Relaxed surfaces of CrFePO5 (Pnnm)

Miller indices refer to the conventional cell with roughly a = 7.9 Å, b = 8.2 Å, c = 5.9 Å. A slab's termination, or an adsorbate's site, needn't be the most stable one. Unless it was free, the lattice is the bulk crystal's, which may come from another functional.

A (101) slab with O2H added as an adsorbate (Cr16Fe16HO82P16, net moment 1 μB), relaxed in r2SCAN+U with the first 44 atoms held:
131
Lattice="12.9657 0 0 2.5041 12.7249 0 0 0 23.0519" pbc="T T F"
O 5.427 2.803 5.977
O 10.284 4.787 5.986
O 13.165 9.164 5.981
O 5.053 11.149 5.984
O 4.661 0.355 6.148
O 2.503 10.869 6.15
O 7.734 4.507 6.15
O 12.397 6.717 6.152
Cr 5.843 4.535 6.807
Cr 12.066 4.857 6.812
Cr 13.578 10.897 6.809
Cr 6.836 11.22 6.81
P 5.24 1.571 6.858
P 9.037 4.838 6.865
P 12.974 7.933 6.864
P 3.806 11.201 6.863
O 6.621 1.156 7.444
O 11.797 3.055 7.435
O 4.027 4.624 7.433
O 6.569 9.419 7.435
O 11.762 10.986 7.434
Fe 10.273 12.202 7.446
Fe 12.703 1.361 7.456
Fe 2.538 5.84 7.452
O 8.893 6.268 7.463
O 14.351 7.516 7.458
Fe 7.474 7.724 7.456
O 3.662 12.63 7.461
O 11.207 0.123 7.87
O 1.035 4.612 7.867
O 5.981 6.484 7.869
O 8.771 10.976 7.867
O 4.296 1.948 8.074
O 9.225 3.832 8.076
O 12.026 8.312 8.076
O 3.995 10.196 8.075
O 8.873 0.837 8.403
O 1.294 2.185 8.392
O 6.234 3.815 8.433
O 11.432 5.376 8.439
O 3.647 7.204 8.393
O 9.03 8.549 8.393
O 13.969 10.177 8.435
O 6.203 11.74 8.437
Fe 2.744 0.707 8.512
Fe 7.707 2.539 8.515
Fe 10.473 7.082 8.513
Fe 2.485 8.91 8.539
P 10.215 0.464 9.018
P 1.202 3.572 9.008
Cr 4.492 3.724 9.049
Cr 10.976 3.68 9.034
P 4.987 6.832 9.017
P 8.92 9.935 9.016
Cr 5.768 10.045 9.048
Cr 12.228 10.094 9.057
O 10.639 1.747 9.807
O 2.521 3.755 9.807
O 5.412 8.104 9.816
O 10.253 10.105 9.817
O 4.852 5.591 9.931
O 7.682 10.04 9.932
O 12.595 11.957 9.941
O 12.929 3.688 9.96
O 2.813 0.672 10.59
O 7.646 2.568 10.619
O 10.538 7.017 10.619
O 2.457 8.991 10.65
O 5.08 2.517 10.738
O 9.932 4.514 10.705
O 4.73 10.871 10.698
O 12.864 8.954 10.776
Cr 3.124 2.522 11.51
Cr 9.554 2.578 11.476
P 6.41 2.672 11.547
P 10.392 5.769 11.513
Cr 10.886 8.905 11.509
Cr 4.36 8.958 11.523
P 5.119 12.156 11.508
P 14.199 9.106 11.588
Fe 12.897 3.646 11.993
Fe 4.869 5.541 12.037
Fe 7.641 10.078 12.04
O 9.159 0.882 12.103
O 1.353 2.495 12.095
O 11.76 5.349 12.077
O 3.924 7.248 12.109
O 9.136 8.795 12.115
Fe 12.665 11.919 12.06
O 6.305 4.057 12.172
O 6.431 11.761 12.185
O 14.122 10.469 12.256
O 11.345 2.488 12.429
O 3.317 4.298 12.473
O 6.141 8.789 12.487
O 11.081 10.675 12.473
O 4.058 12.534 12.544
O 6.557 1.619 12.68
O 9.434 6.097 12.686
O 14.327 8.012 12.696
O 11.694 0.052 13.125
O 3.577 1.627 13.08
O 8.758 3.203 13.081
Fe 7.877 4.903 13.073
O 13.928 5.007 13.08
O 6.478 6.351 13.056
Fe 12.844 6.751 13.065
O 11.352 7.966 13.106
O 8.742 11.458 13.087
Fe 5.038 0.388 13.15
O 3.583 9.55 13.152
Fe 2.696 11.275 13.391
Cr 8.494 1.406 13.719
P 11.531 1.483 13.687
P 2.368 4.629 13.701
Cr 3.294 7.75 13.742
P 6.333 7.77 13.682
Cr 9.532 8.078 13.742
P 10.123 11.05 13.679
Cr 1.776 1.595 13.798
O 12.813 1.921 14.35
O 2.881 5.893 14.377
O 7.641 8.085 14.397
O 10.696 12.269 14.39
O 10.27 1.556 14.539
O 2.212 3.414 14.583
O 5.088 7.792 14.565
O 9.943 9.813 14.559
O 2.152 0.376 15.198
O 3.532 12.136 15.208
H 3.878 11.509 15.854

A (101) slab with O2H added as an adsorbate (Cr16Fe16HO82P16, net moment 1 μB), relaxed in r2SCAN+U with the first 44 atoms held:
131
Lattice="12.9657 0 0 2.5041 12.7249 0 0 0 23.0519" pbc="T T F"
O 5.427 2.803 5.977
O 10.284 4.787 5.986
O 13.165 9.164 5.981
O 5.053 11.149 5.984
O 4.661 0.355 6.148
O 2.503 10.869 6.15
O 7.734 4.507 6.15
O 12.397 6.717 6.152
Cr 5.843 4.535 6.807
Cr 12.066 4.857 6.812
Cr 13.578 10.897 6.809
Cr 6.836 11.22 6.81
P 5.24 1.571 6.858
P 9.037 4.838 6.865
P 12.974 7.933 6.864
P 3.806 11.201 6.863
O 6.621 1.156 7.444
O 11.797 3.055 7.435
O 4.027 4.624 7.433
O 6.569 9.419 7.435
O 11.762 10.986 7.434
Fe 10.273 12.202 7.446
Fe 12.703 1.361 7.456
Fe 2.538 5.84 7.452
O 8.893 6.268 7.463
O 14.351 7.516 7.458
Fe 7.474 7.724 7.456
O 3.662 12.63 7.461
O 11.207 0.123 7.87
O 1.035 4.612 7.867
O 5.981 6.484 7.869
O 8.771 10.976 7.867
O 4.296 1.948 8.074
O 9.225 3.832 8.076
O 12.026 8.312 8.076
O 3.995 10.196 8.075
O 8.873 0.837 8.403
O 1.294 2.185 8.392
O 6.234 3.815 8.433
O 11.432 5.376 8.439
O 3.647 7.204 8.393
O 9.03 8.549 8.393
O 13.969 10.177 8.435
O 6.203 11.74 8.437
Fe 2.745 0.711 8.507
Fe 7.709 2.54 8.525
Fe 10.473 7.079 8.519
Fe 2.486 8.911 8.527
P 10.215 0.468 9.022
P 1.193 3.569 9.009
Cr 10.983 3.68 9.042
P 4.986 6.831 9.015
P 8.918 9.935 9.014
Cr 5.773 10.042 9.042
Cr 4.488 3.722 9.051
Cr 12.225 10.095 9.055
O 10.633 1.749 9.817
O 2.507 3.739 9.832
O 5.41 8.101 9.818
O 10.25 10.113 9.815
O 12.918 3.66 9.94
O 4.846 5.592 9.932
O 7.68 10.042 9.931
O 12.593 11.961 9.947
O 2.829 0.698 10.596
O 7.632 2.592 10.634
O 10.509 7.047 10.626
O 2.444 9.001 10.639
O 9.929 4.539 10.731
O 4.773 10.866 10.661
O 5.061 2.54 10.758
O 12.844 8.942 10.762
Cr 9.558 2.601 11.511
P 10.36 5.807 11.537
Cr 10.861 8.934 11.51
Cr 4.354 8.974 11.507
P 5.118 12.158 11.478
Cr 3.115 2.53 11.558
P 6.399 2.699 11.559
P 14.177 9.119 11.564
Fe 12.875 3.74 11.976
Fe 4.87 5.581 12.032
Fe 7.623 10.115 12.036
O 9.131 0.906 12.126
O 3.909 7.28 12.121
O 9.112 8.838 12.117
Fe 12.633 11.954 12.075
O 6.289 4.084 12.185
O 11.703 5.422 12.155
O 14.077 10.5 12.197
O 6.414 11.797 12.201
O 1.382 2.443 12.267
O 11.316 2.482 12.477
O 3.309 4.334 12.486
O 6.127 8.815 12.478
O 11.051 10.71 12.479
O 4.009 12.499 12.455
O 6.532 1.648 12.698
O 9.369 6.155 12.683
O 14.314 8.064 12.705
O 8.741 3.229 13.109
Fe 7.856 4.929 13.091
O 13.951 5.137 13.089
O 6.445 6.381 13.086
Fe 12.81 6.819 13.078
O 11.319 8.022 13.12
O 3.564 9.605 13.125
O 8.716 11.494 13.101
O 11.69 0.066 13.189
Fe 5.018 0.42 13.166
O 3.546 1.671 13.184
Fe 2.657 11.309 13.227
Cr 8.473 1.433 13.744
P 11.5 1.514 13.72
P 2.365 4.746 13.684
Cr 3.283 7.817 13.747
P 6.31 7.812 13.689
Cr 9.5 8.114 13.743
P 10.097 11.08 13.69
Cr 1.759 1.793 13.896
O 2.937 5.956 14.4
O 7.616 8.127 14.404
O 10.671 12.295 14.407
O 12.766 1.95 14.452
O 10.241 1.556 14.586
O 2.182 3.534 14.606
O 5.067 7.862 14.571
O 9.912 9.846 14.57
O 1.854 0.182 14.872
O 1.891 1.162 15.909
H 0.945 1.279 16.134

A (101) slab with O2H added as an adsorbate (Cr16Fe16HO82P16, net moment 1 μB), relaxed in r2SCAN+U with the first 44 atoms held:
131
Lattice="12.9657 0 0 2.5041 12.7249 0 0 0 23.0519" pbc="T T F"
O 5.427 2.803 5.977
O 10.284 4.787 5.986
O 13.165 9.164 5.981
O 5.053 11.149 5.984
O 4.661 0.355 6.148
O 2.503 10.869 6.15
O 7.734 4.507 6.15
O 12.397 6.717 6.152
Cr 5.843 4.535 6.807
Cr 12.066 4.857 6.812
Cr 13.578 10.897 6.809
Cr 6.836 11.22 6.81
P 5.24 1.571 6.858
P 9.037 4.838 6.865
P 12.974 7.933 6.864
P 3.806 11.201 6.863
O 6.621 1.156 7.444
O 11.797 3.055 7.435
O 4.027 4.624 7.433
O 6.569 9.419 7.435
O 11.762 10.986 7.434
Fe 10.273 12.202 7.446
Fe 12.703 1.361 7.456
Fe 2.538 5.84 7.452
O 8.893 6.268 7.463
O 14.351 7.516 7.458
Fe 7.474 7.724 7.456
O 3.662 12.63 7.461
O 11.207 0.123 7.87
O 1.035 4.612 7.867
O 5.981 6.484 7.869
O 8.771 10.976 7.867
O 4.296 1.948 8.074
O 9.225 3.832 8.076
O 12.026 8.312 8.076
O 3.995 10.196 8.075
O 8.873 0.837 8.403
O 1.294 2.185 8.392
O 6.234 3.815 8.433
O 11.432 5.376 8.439
O 3.647 7.204 8.393
O 9.03 8.549 8.393
O 13.969 10.177 8.435
O 6.203 11.74 8.437
Fe 2.745 0.708 8.509
Fe 7.702 2.537 8.542
Fe 10.472 7.081 8.512
Fe 2.487 8.91 8.524
P 10.214 0.464 9.02
P 1.201 3.573 9.005
Cr 10.974 3.678 9.034
P 4.987 6.831 9.016
P 8.92 9.935 9.015
Cr 5.775 10.045 9.05
Cr 4.493 3.724 9.052
Cr 12.226 10.09 9.054
O 10.636 1.746 9.815
O 2.516 3.766 9.802
O 5.418 8.104 9.812
O 10.252 10.103 9.818
O 4.854 5.592 9.931
O 7.682 10.036 9.931
O 12.594 11.954 9.94
O 12.928 3.683 9.958
O 2.76 0.705 10.589
O 10.514 7.008 10.618
O 2.459 8.987 10.63
O 5.073 2.525 10.748
O 7.634 2.573 10.66
O 9.928 4.499 10.713
O 12.856 8.91 10.748
O 4.782 10.887 10.72
Cr 3.114 2.55 11.505
Cr 9.555 2.574 11.501
P 10.384 5.76 11.515
Cr 10.876 8.892 11.509
Cr 4.383 8.964 11.506
P 5.198 12.181 11.506
P 6.389 2.643 11.59
P 14.189 9.074 11.553
Fe 12.902 3.657 11.986
Fe 4.888 5.547 12.035
Fe 7.671 10.106 12.04
O 9.159 0.872 12.107
O 1.349 2.499 12.142
O 11.759 5.352 12.069
O 3.942 7.263 12.099
O 9.133 8.789 12.129
O 6.57 11.859 12.076
Fe 12.636 11.904 12.057
O 14.081 10.443 12.214
O 6.278 4.016 12.252
O 11.374 2.493 12.473
O 3.304 4.347 12.46
O 6.158 8.812 12.477
O 11.073 10.655 12.484
O 4.195 12.494 12.634
O 6.536 1.566 12.697
O 9.428 6.08 12.693
O 14.334 8.001 12.673
O 6.496 6.366 13.028
O 11.735 0.042 13.05
O 3.595 1.709 13.063
O 8.766 3.179 13.115
Fe 7.873 4.881 13.081
O 13.921 5.029 13.084
Fe 12.84 6.752 13.072
O 11.35 7.952 13.1
O 3.581 9.577 13.115
Fe 2.704 11.295 13.116
O 8.746 11.421 13.173
Fe 5.006 0.379 13.38
Cr 8.513 1.37 13.735
P 11.577 1.449 13.691
P 2.371 4.683 13.691
Cr 3.3 7.78 13.724
P 6.343 7.782 13.665
P 10.137 11.016 13.717
Cr 9.537 8.061 13.751
Cr 1.876 1.673 13.856
O 12.855 1.817 14.403
O 2.872 5.948 14.369
O 7.644 8.088 14.396
O 10.732 12.234 14.417
O 10.306 1.48 14.535
O 5.094 7.802 14.54
O 2.237 3.483 14.601
O 9.99 9.772 14.594
O 3.785 0.041 15.087
O 2.439 0.596 15.302
H 6.524 12.537 15.992

A (101) slab with O2H added as an adsorbate (Cr16Fe16HO82P16, net moment 1 μB), relaxed in r2SCAN+U with the first 44 atoms held:
131
Lattice="12.9657 0 0 2.5041 12.7249 0 0 0 23.0519" pbc="T T F"
O 5.427 2.803 5.977
O 10.284 4.787 5.986
O 13.165 9.164 5.981
O 5.053 11.149 5.984
O 4.661 0.355 6.148
O 2.503 10.869 6.15
O 7.734 4.507 6.15
O 12.397 6.717 6.152
Cr 5.843 4.535 6.807
Cr 12.066 4.857 6.812
Cr 13.578 10.897 6.809
Cr 6.836 11.22 6.81
P 5.24 1.571 6.858
P 9.037 4.838 6.865
P 12.974 7.933 6.864
P 3.806 11.201 6.863
O 6.621 1.156 7.444
O 11.797 3.055 7.435
O 4.027 4.624 7.433
O 6.569 9.419 7.435
O 11.762 10.986 7.434
Fe 10.273 12.202 7.446
Fe 12.703 1.361 7.456
Fe 2.538 5.84 7.452
O 8.893 6.268 7.463
O 14.351 7.516 7.458
Fe 7.474 7.724 7.456
O 3.662 12.63 7.461
O 11.207 0.123 7.87
O 1.035 4.612 7.867
O 5.981 6.484 7.869
O 8.771 10.976 7.867
O 4.296 1.948 8.074
O 9.225 3.832 8.076
O 12.026 8.312 8.076
O 3.995 10.196 8.075
O 8.873 0.837 8.403
O 1.294 2.185 8.392
O 6.234 3.815 8.433
O 11.432 5.376 8.439
O 3.647 7.204 8.393
O 9.03 8.549 8.393
O 13.969 10.177 8.435
O 6.203 11.74 8.437
Fe 2.745 0.709 8.507
Fe 7.702 2.537 8.543
Fe 10.472 7.081 8.513
Fe 2.488 8.911 8.523
P 10.214 0.463 9.019
P 1.2 3.573 9.005
Cr 10.974 3.678 9.034
P 4.987 6.831 9.016
P 8.921 9.935 9.015
Cr 5.775 10.045 9.049
Cr 4.493 3.723 9.052
Cr 12.226 10.09 9.054
O 10.636 1.745 9.815
O 2.516 3.767 9.802
O 5.417 8.103 9.812
O 10.252 10.103 9.818
O 4.855 5.592 9.932
O 7.682 10.035 9.929
O 12.594 11.954 9.94
O 12.928 3.683 9.959
O 2.755 0.706 10.585
O 10.515 7.004 10.619
O 2.459 8.981 10.629
O 5.073 2.523 10.748
O 7.634 2.573 10.66
O 9.928 4.496 10.714
O 12.855 8.906 10.746
O 4.782 10.885 10.718
Cr 3.111 2.549 11.503
Cr 9.554 2.572 11.503
P 10.384 5.758 11.517
Cr 10.877 8.888 11.509
Cr 4.381 8.961 11.505
P 5.198 12.181 11.502
P 6.389 2.642 11.59
P 14.188 9.071 11.551
Fe 12.903 3.653 11.988
Fe 4.887 5.545 12.037
Fe 7.672 10.103 12.035
O 9.157 0.87 12.107
O 1.346 2.494 12.143
O 11.757 5.348 12.072
O 3.942 7.261 12.101
O 9.133 8.785 12.128
O 6.575 11.862 12.065
Fe 12.635 11.902 12.058
O 14.081 10.441 12.209
O 6.277 4.016 12.251
O 11.374 2.49 12.477
O 3.303 4.344 12.46
O 6.157 8.812 12.477
O 11.073 10.65 12.484
O 4.198 12.491 12.633
O 6.536 1.564 12.697
O 9.427 6.078 12.693
O 14.332 7.999 12.673
O 11.734 0.04 13.047
O 6.495 6.366 13.035
O 3.592 1.704 13.059
O 8.765 3.177 13.117
Fe 7.872 4.88 13.083
O 13.922 5.027 13.085
Fe 12.84 6.75 13.071
O 11.348 7.949 13.101
O 3.581 9.577 13.115
Fe 2.703 11.295 13.113
O 8.745 11.415 13.172
Fe 5.005 0.376 13.375
Cr 8.512 1.368 13.736
P 11.577 1.446 13.692
P 2.372 4.68 13.692
Cr 3.299 7.779 13.725
P 6.342 7.784 13.666
P 10.136 11.013 13.716
Cr 9.535 8.059 13.752
Cr 1.878 1.669 13.858
O 12.855 1.809 14.404
O 2.874 5.945 14.37
O 7.642 8.097 14.398
O 10.733 12.23 14.414
O 10.306 1.476 14.535
O 5.093 7.809 14.543
O 2.235 3.48 14.601
O 9.989 9.769 14.595
O 3.843 0.136 15.119
O 2.451 0.584 15.299
H 6.457 12.306 15.899

A (101) slab with O2H added as an adsorbate (Cr16Fe16HO82P16, net moment 1 μB), relaxed in r2SCAN+U with the first 44 atoms held:
131
Lattice="12.9657 0 0 2.5041 12.7249 0 0 0 23.0519" pbc="T T F"
O 5.427 2.803 5.977
O 10.284 4.787 5.986
O 13.165 9.164 5.981
O 5.053 11.149 5.984
O 4.661 0.355 6.148
O 2.503 10.869 6.15
O 7.734 4.507 6.15
O 12.397 6.717 6.152
Cr 5.843 4.535 6.807
Cr 12.066 4.857 6.812
Cr 13.578 10.897 6.809
Cr 6.836 11.22 6.81
P 5.24 1.571 6.858
P 9.037 4.838 6.865
P 12.974 7.933 6.864
P 3.806 11.201 6.863
O 6.621 1.156 7.444
O 11.797 3.055 7.435
O 4.027 4.624 7.433
O 6.569 9.419 7.435
O 11.762 10.986 7.434
Fe 10.273 12.202 7.446
Fe 12.703 1.361 7.456
Fe 2.538 5.84 7.452
O 8.893 6.268 7.463
O 14.351 7.516 7.458
Fe 7.474 7.724 7.456
O 3.662 12.63 7.461
O 11.207 0.123 7.87
O 1.035 4.612 7.867
O 5.981 6.484 7.869
O 8.771 10.976 7.867
O 4.296 1.948 8.074
O 9.225 3.832 8.076
O 12.026 8.312 8.076
O 3.995 10.196 8.075
O 8.873 0.837 8.403
O 1.294 2.185 8.392
O 6.234 3.815 8.433
O 11.432 5.376 8.439
O 3.647 7.204 8.393
O 9.03 8.549 8.393
O 13.969 10.177 8.435
O 6.203 11.74 8.437
Fe 2.747 0.705 8.528
Fe 7.703 2.536 8.524
Fe 10.474 7.086 8.507
Fe 2.488 8.915 8.541
P 10.215 0.467 9.023
P 1.202 3.57 9.013
Cr 10.969 3.681 9.032
P 4.986 6.829 9.016
P 8.918 9.937 9.014
Cr 5.785 10.029 9.03
Cr 4.484 3.72 9.054
Cr 12.228 10.104 9.06
O 10.626 1.757 9.816
O 2.507 3.738 9.84
O 5.415 8.093 9.819
O 10.251 10.118 9.81
O 4.839 5.589 9.932
O 7.684 10.044 9.932
O 12.929 3.681 9.975
O 12.593 11.968 9.955
O 2.92 0.679 10.605
O 7.59 2.582 10.638
O 10.512 7.049 10.616
O 2.433 9.055 10.65
O 4.881 10.798 10.606
O 9.911 4.538 10.706
O 5.012 2.55 10.78
O 12.839 9.015 10.788
P 5.031 12.129 11.431
Cr 9.515 2.612 11.486
P 10.357 5.803 11.509
Cr 4.347 8.993 11.501
Cr 10.845 8.967 11.504
Cr 3.066 2.511 11.615
P 6.356 2.702 11.568
P 14.179 9.2 11.588
Fe 12.863 3.688 11.997
Fe 4.83 5.596 12.033
Fe 7.56 10.154 12.032
O 3.702 12.425 12.035
O 9.119 0.923 12.126
O 11.722 5.388 12.089
O 3.881 7.303 12.119
O 9.088 8.863 12.101
Fe 12.651 11.986 12.102
O 6.258 4.09 12.186
O 14.102 10.574 12.231
O 1.289 2.491 12.266
O 6.196 11.775 12.375
O 11.31 2.539 12.493
O 3.289 4.339 12.531
O 6.116 8.814 12.473
O 11.019 10.745 12.459
O 6.479 1.644 12.703
O 9.39 6.139 12.673
O 14.294 8.124 12.718
O 13.911 5.112 13.01
Fe 12.808 6.841 13.025
O 8.696 3.249 13.067
Fe 7.828 4.958 13.064
O 6.416 6.387 13.079
O 11.302 8.027 13.104
O 3.569 9.649 13.118
O 8.664 11.523 13.052
Fe 4.912 0.421 13.161
O 11.64 0.131 13.304
O 3.463 1.68 13.251
Fe 2.7 11.385 13.402
Cr 8.403 1.462 13.72
P 2.324 4.782 13.7
P 6.291 7.819 13.685
Cr 3.258 7.876 13.737
Cr 9.477 8.136 13.723
P 10.046 11.111 13.652
P 11.442 1.581 13.79
Cr 1.671 1.84 14.052
O 2.819 6.05 14.364
O 7.604 8.117 14.398
O 10.608 12.327 14.379
O 12.668 2.085 14.537
O 9.861 9.878 14.536
O 3.981 12.677 14.451
O 10.149 1.662 14.594
O 5.049 7.873 14.567
O 2.122 3.647 14.677
O 1.664 0.628 15.752
H 0.748 0.771 16.056

A (101) slab with O2H added as an adsorbate (Cr16Fe16HO82P16, net moment 1 μB), relaxed in r2SCAN+U with the first 44 atoms held:
131
Lattice="12.9657 0 0 2.5041 12.7249 0 0 0 23.0519" pbc="T T F"
O 5.427 2.803 5.977
O 10.284 4.787 5.986
O 13.165 9.164 5.981
O 5.053 11.149 5.984
O 4.661 0.355 6.148
O 2.503 10.869 6.15
O 7.734 4.507 6.15
O 12.397 6.717 6.152
Cr 5.843 4.535 6.807
Cr 12.066 4.857 6.812
Cr 13.578 10.897 6.809
Cr 6.836 11.22 6.81
P 5.24 1.571 6.858
P 9.037 4.838 6.865
P 12.974 7.933 6.864
P 3.806 11.201 6.863
O 6.621 1.156 7.444
O 11.797 3.055 7.435
O 4.027 4.624 7.433
O 6.569 9.419 7.435
O 11.762 10.986 7.434
Fe 10.273 12.202 7.446
Fe 12.703 1.361 7.456
Fe 2.538 5.84 7.452
O 8.893 6.268 7.463
O 14.351 7.516 7.458
Fe 7.474 7.724 7.456
O 3.662 12.63 7.461
O 11.207 0.123 7.87
O 1.035 4.612 7.867
O 5.981 6.484 7.869
O 8.771 10.976 7.867
O 4.296 1.948 8.074
O 9.225 3.832 8.076
O 12.026 8.312 8.076
O 3.995 10.196 8.075
O 8.873 0.837 8.403
O 1.294 2.185 8.392
O 6.234 3.815 8.433
O 11.432 5.376 8.439
O 3.647 7.204 8.393
O 9.03 8.549 8.393
O 13.969 10.177 8.435
O 6.203 11.74 8.437
Fe 2.743 0.714 8.505
Fe 7.713 2.543 8.516
Fe 10.473 7.077 8.514
Fe 2.486 8.911 8.523
P 10.215 0.466 9.021
P 1.183 3.569 9.017
Cr 4.484 3.721 9.049
Cr 10.996 3.681 9.048
P 4.986 6.831 9.014
P 8.918 9.935 9.014
Cr 5.773 10.041 9.04
Cr 12.225 10.094 9.054
O 10.632 1.746 9.819
O 2.507 3.733 9.833
O 5.411 8.1 9.818
O 10.249 10.113 9.815
O 12.911 3.671 9.943
O 4.845 5.591 9.93
O 7.679 10.041 9.93
O 12.592 11.959 9.946
O 2.828 0.692 10.596
O 7.632 2.579 10.631
O 10.497 7.046 10.618
O 2.446 8.994 10.636
O 9.925 4.531 10.73
O 4.771 10.861 10.66
O 5.061 2.531 10.758
O 12.844 8.941 10.761
Cr 9.547 2.587 11.498
P 10.358 5.805 11.528
Cr 10.858 8.93 11.506
Cr 4.355 8.967 11.505
P 5.114 12.152 11.476
Cr 3.114 2.522 11.553
P 6.398 2.691 11.556
P 14.179 9.118 11.56
Fe 4.876 5.579 12.024
Fe 7.62 10.109 12.034
O 9.128 0.893 12.125
Fe 12.83 3.697 12.052
O 11.703 5.425 12.14
O 3.911 7.274 12.119
O 9.111 8.834 12.116
Fe 12.632 11.943 12.074
O 6.294 4.076 12.18
O 14.084 10.503 12.186
O 6.408 11.79 12.204
O 1.385 2.435 12.268
O 11.313 2.442 12.474
O 3.327 4.322 12.485
O 6.128 8.807 12.478
O 11.049 10.705 12.48
O 4.002 12.494 12.451
O 6.533 1.641 12.698
O 9.37 6.149 12.68
O 14.314 8.067 12.704
O 13.966 5.133 13.04
O 8.743 3.219 13.1
Fe 7.859 4.922 13.085
O 6.446 6.373 13.084
Fe 12.814 6.813 13.059
O 11.319 8.017 13.114
O 3.568 9.599 13.125
O 8.714 11.487 13.099
O 11.681 0.042 13.227
Fe 5.017 0.412 13.163
O 3.547 1.664 13.187
Fe 2.661 11.297 13.237
Cr 8.465 1.426 13.739
P 11.491 1.494 13.738
P 2.367 4.742 13.664
Cr 3.283 7.811 13.744
P 6.311 7.804 13.688
Cr 9.502 8.106 13.739
P 10.095 11.073 13.689
Cr 1.765 1.781 13.893
O 12.761 1.956 14.448
O 2.927 5.952 14.39
O 7.617 8.119 14.404
O 10.667 12.29 14.406
O 10.23 1.556 14.596
O 2.167 3.535 14.59
O 5.067 7.852 14.569
O 9.911 9.839 14.57
O 1.826 0.165 14.861
O 1.895 1.148 15.889
H 0.953 1.291 16.118

A (101) slab with O2H added as an adsorbate (Cr16Fe16HO82P16, net moment 1 μB), relaxed in r2SCAN+U with the first 44 atoms held:
131
Lattice="12.9657 0 0 2.5041 12.7249 0 0 0 23.0519" pbc="T T F"
O 5.427 2.803 5.977
O 10.284 4.787 5.986
O 13.165 9.164 5.981
O 5.053 11.149 5.984
O 4.661 0.355 6.148
O 2.503 10.869 6.15
O 7.734 4.507 6.15
O 12.397 6.717 6.152
Cr 5.843 4.535 6.807
Cr 12.066 4.857 6.812
Cr 13.578 10.897 6.809
Cr 6.836 11.22 6.81
P 5.24 1.571 6.858
P 9.037 4.838 6.865
P 12.974 7.933 6.864
P 3.806 11.201 6.863
O 6.621 1.156 7.444
O 11.797 3.055 7.435
O 4.027 4.624 7.433
O 6.569 9.419 7.435
O 11.762 10.986 7.434
Fe 10.273 12.202 7.446
Fe 12.703 1.361 7.456
Fe 2.538 5.84 7.452
O 8.893 6.268 7.463
O 14.351 7.516 7.458
Fe 7.474 7.724 7.456
O 3.662 12.63 7.461
O 11.207 0.123 7.87
O 1.035 4.612 7.867
O 5.981 6.484 7.869
O 8.771 10.976 7.867
O 4.296 1.948 8.074
O 9.225 3.832 8.076
O 12.026 8.312 8.076
O 3.995 10.196 8.075
O 8.873 0.837 8.403
O 1.294 2.185 8.392
O 6.234 3.815 8.433
O 11.432 5.376 8.439
O 3.647 7.204 8.393
O 9.03 8.549 8.393
O 13.969 10.177 8.435
O 6.203 11.74 8.437
Fe 2.745 0.709 8.508
Fe 7.702 2.536 8.544
Fe 10.472 7.08 8.512
Fe 2.487 8.91 8.523
P 10.214 0.463 9.02
P 1.2 3.573 9.005
Cr 10.974 3.678 9.034
P 4.987 6.831 9.016
P 8.921 9.935 9.015
Cr 5.775 10.045 9.049
Cr 4.493 3.723 9.052
Cr 12.226 10.09 9.054
O 10.636 1.745 9.815
O 2.516 3.768 9.801
O 5.418 8.104 9.812
O 10.252 10.103 9.818
O 4.855 5.592 9.932
O 7.682 10.036 9.93
O 12.594 11.954 9.94
O 12.928 3.682 9.958
O 2.76 0.704 10.588
O 10.514 7.004 10.618
O 2.461 8.982 10.628
O 5.075 2.525 10.747
O 7.636 2.574 10.661
O 9.929 4.496 10.714
O 12.857 8.905 10.745
O 4.785 10.886 10.72
Cr 3.112 2.552 11.501
Cr 9.556 2.572 11.504
P 10.385 5.757 11.516
Cr 10.877 8.888 11.507
Cr 4.384 8.962 11.505
P 5.198 12.181 11.506
P 6.391 2.642 11.59
P 14.189 9.071 11.55
Fe 12.904 3.652 11.987
Fe 4.89 5.545 12.036
Fe 7.676 10.105 12.036
O 9.158 0.87 12.108
O 1.348 2.497 12.142
O 11.759 5.349 12.07
O 3.945 7.262 12.1
O 9.135 8.784 12.128
O 6.571 11.86 12.08
Fe 12.634 11.902 12.058
O 14.081 10.441 12.207
O 6.28 4.015 12.253
O 11.376 2.49 12.477
O 3.304 4.348 12.458
O 6.159 8.813 12.475
O 11.073 10.649 12.482
O 4.196 12.493 12.635
O 6.538 1.563 12.695
O 9.428 6.077 12.693
O 14.335 8 12.672
O 11.735 0.038 13.047
O 6.497 6.365 13.032
O 3.594 1.712 13.056
O 8.767 3.175 13.119
Fe 7.874 4.878 13.086
O 13.922 5.028 13.085
Fe 12.842 6.749 13.07
O 11.35 7.949 13.099
O 3.583 9.578 13.115
Fe 2.702 11.294 13.11
O 8.747 11.413 13.176
Fe 5.006 0.381 13.374
Cr 8.516 1.366 13.739
P 11.58 1.444 13.693
P 2.373 4.682 13.691
Cr 3.3 7.779 13.724
P 6.345 7.783 13.664
P 10.139 11.011 13.716
Cr 9.538 8.057 13.75
Cr 1.883 1.674 13.858
O 12.859 1.805 14.405
O 2.874 5.948 14.368
O 7.644 8.094 14.396
O 10.739 12.228 14.413
O 10.309 1.475 14.536
O 5.095 7.808 14.54
O 2.238 3.483 14.6
O 9.994 9.766 14.594
O 3.884 0.185 15.155
O 2.473 0.596 15.296
H 6.396 12.128 15.719
